Relaxed structures: P42/mnm MgF2(100) on R-3 ZnSnF6(11-20)

3 cells of MgF2(100) on 1 of ZnSnF6(11-20), with [011] along [1-10-1]; the film is strained by +1.7% and −4.6% in the plane and +1.3% along its normal. The learned potential PET-MAD placed the film on the substrate, for up to three pairs of terminations. DFT then relaxed up to 6 Å on each side of the interface, with the rest of the substrate held and the rest of the film rigid, and the same atoms of each slab alone.

The interface (96 F, 24 Mg, 8 Sn and 8 Zn atoms), relaxed in r2SCAN+rVV10:
136
Lattice="5.4848 0 0 0.9266 7.3637 0 0 0 53.76" pbc="T T F"
F 2.641 7.104 7.27
F 5.364 6.766 8.154
F 2.973 1.997 8.333
Sn 3.685 7.358 8.831
Zn 3.315 3.557 9.306
F 3.314 5.417 9.481
F 1.17 0.506 9.934
F 5.126 3.164 9.914
F 3.753 0.467 10.534
F 2.205 3.103 10.847
F 0.733 5.457 10.846
Zn 5.472 0.005 11.455
Sn 0.487 3.679 11.644
F 5.67 1.848 12.289
F 4.224 4.214 12.397
F 2.6 6.84 12.485
F 5.327 6.837 13.126
F 2.968 1.823 13.33
F 1.456 4.231 13.26
Sn 2.742 0 14.069
Zn 3.206 3.682 14.069
F 3.444 5.541 14.808
F 1.05 0.547 14.939
F 4.93 3.14 14.96
F 3.761 0.542 15.678
F 2.155 3.135 15.699
F 6.173 5.504 15.83
Zn 0 0 16.569
Sn 0.463 3.682 16.569
F 0.238 1.859 17.308
F 4.256 4.229 17.439
F 2.651 6.822 17.46
F 1.481 4.223 18.178
F 5.361 6.817 18.199
F 2.968 1.823 18.33
Sn 2.742 0 19.069
Zn 3.206 3.682 19.069
F 3.444 5.541 19.808
F 1.05 0.547 19.939
F 4.93 3.14 19.96
F 3.761 0.542 20.678
F 2.155 3.135 20.699
F 6.173 5.504 20.83
Zn 0 0 21.569
Sn 0.463 3.682 21.569
F 0.245 1.862 22.297
F 4.275 4.211 22.475
F 2.66 6.85 22.47
F 1.474 4.213 23.178
F 5.365 6.809 23.187
F 2.994 1.839 23.348
Sn 2.767 0.013 24.069
Zn 3.173 3.692 24.098
F 3.397 5.564 24.795
F 1.086 0.631 24.901
F 4.833 3.114 25.076
F 3.825 0.532 25.645
F 2.08 3.184 25.751
F 6.091 5.474 25.751
Zn 1.001 7.33 26.466
Sn 5.89 3.73 26.615
F 5.68 1.938 27.463
F 2.498 6.76 27.51
F 4.315 4.346 27.599
F 1.473 4.375 28.215
F 5.536 6.935 28.223
F 3.054 2.036 28.288
Mg 3.154 3.709 29.123
Mg 4.536 1.262 29.151
Mg 1.643 6.244 29.151
F 0.702 0.612 30.037
F 4.762 3.022 30.014
F 3.191 5.45 29.998
F 3.451 0.543 30.599
F 1.986 3.046 30.597
F 5.932 5.478 30.552
Mg 1.885 1.294 31.471
Mg 5.88 3.746 31.473
Mg 4.342 6.181 31.471
F 0.329 2.022 32.401
F 4.297 4.459 32.382
F 2.761 6.911 32.376
F 3.068 2.009 32.901
F 1.554 4.471 32.9
F 5.515 6.917 32.895
Mg 4.636 1.283 33.814
Mg 3.116 3.737 33.814
Mg 1.597 6.192 33.814
F 0.707 0.546 34.736
F 4.672 3.001 34.736
F 3.153 5.455 34.736
F 3.448 0.545 35.212
F 1.929 3 35.212
F 5.894 5.454 35.212
Mg 1.893 1.283 36.136
Mg 5.859 3.738 36.136
Mg 4.339 6.192 36.136
F 0.339 2.02 37.06
F 4.304 4.475 37.06
F 2.785 6.929 37.06
F 3.078 2.019 37.536
F 1.559 4.474 37.536
F 5.524 6.928 37.536
Mg 4.636 1.283 38.459
Mg 3.116 3.737 38.459
Mg 1.597 6.192 38.459
F 0.707 0.546 39.38
F 4.672 3.001 39.38
F 3.153 5.455 39.38
F 3.448 0.545 39.856
F 1.929 3 39.856
F 5.894 5.454 39.856
Mg 1.893 1.283 40.78
Mg 5.859 3.738 40.78
Mg 4.339 6.192 40.78
F 0.329 2.012 41.697
F 4.294 4.466 41.697
F 2.775 6.921 41.697
F 3.065 2.007 42.209
F 1.545 4.462 42.209
F 5.511 6.916 42.209
Mg 4.64 1.285 43.113
Mg 3.12 3.739 43.113
Mg 1.601 6.194 43.113
F 0.747 0.572 44.004
F 4.712 3.027 44.004
F 3.193 5.481 44.004
F 3.543 0.606 44.612
F 2.023 3.061 44.612
F 5.989 5.515 44.612
Mg 1.855 1.258 45.457
Mg 5.82 3.713 45.457
Mg 4.301 6.167 45.457
F 0.577 2.164 46.483
F 4.542 4.619 46.483
F 3.023 7.073 46.483

The strained slab of P42/mnm MgF2(100) alone (48 F and 24 Mg atoms), relaxed in r2SCAN+rVV10:
72
Lattice="5.4848 0 0 0.9266 7.3637 0 0 0 32" pbc="T T F"
F 3.296 2.157 6.834
F 1.777 4.612 6.834
F 5.742 7.066 6.834
Mg 4.592 1.262 7.835
Mg 3.073 3.716 7.835
Mg 1.553 6.171 7.835
F 0.798 0.611 8.679
F 4.763 3.066 8.679
F 3.244 5.52 8.679
F 3.49 0.579 9.295
F 1.97 3.034 9.295
F 5.936 5.489 9.295
Mg 1.894 1.289 10.174
Mg 5.859 3.744 10.174
Mg 4.34 6.198 10.174
F 0.316 2.01 11.083
F 4.282 4.465 11.083
F 2.762 6.919 11.083
F 3.063 2.013 11.604
F 1.543 4.468 11.604
F 5.509 6.922 11.604
Mg 4.63 1.286 12.517
Mg 3.11 3.741 12.517
Mg 1.591 6.195 12.517
F 0.701 0.549 13.439
F 4.667 3.004 13.439
F 3.147 5.458 13.439
F 3.442 0.548 13.914
F 1.923 3.003 13.914
F 5.888 5.457 13.914
Mg 1.888 1.286 14.838
Mg 5.853 3.741 14.838
Mg 4.334 6.195 14.838
F 0.333 2.023 15.763
F 4.299 4.478 15.763
F 2.779 6.932 15.763
F 3.073 2.022 16.239
F 1.553 4.477 16.239
F 5.519 6.931 16.239
Mg 4.63 1.286 17.161
Mg 3.11 3.741 17.161
Mg 1.591 6.195 17.161
F 0.701 0.549 18.083
F 4.667 3.004 18.083
F 3.147 5.458 18.083
F 3.442 0.548 18.559
F 1.923 3.003 18.559
F 5.888 5.457 18.559
Mg 1.888 1.286 19.483
Mg 5.853 3.741 19.483
Mg 4.334 6.195 19.483
F 0.323 2.015 20.4
F 4.289 4.469 20.4
F 2.769 6.924 20.4
F 3.059 2.01 20.912
F 1.539 4.465 20.912
F 5.505 6.919 20.912
Mg 4.634 1.288 21.816
Mg 3.115 3.742 21.816
Mg 1.595 6.197 21.816
F 0.741 0.575 22.707
F 4.707 3.03 22.707
F 3.187 5.484 22.707
F 3.537 0.609 23.315
F 2.018 3.064 23.315
F 5.983 5.518 23.315
Mg 1.849 1.261 24.16
Mg 5.814 3.716 24.16
Mg 4.295 6.17 24.16
F 0.571 2.167 25.186
F 4.537 4.622 25.186
F 3.017 7.076 25.186
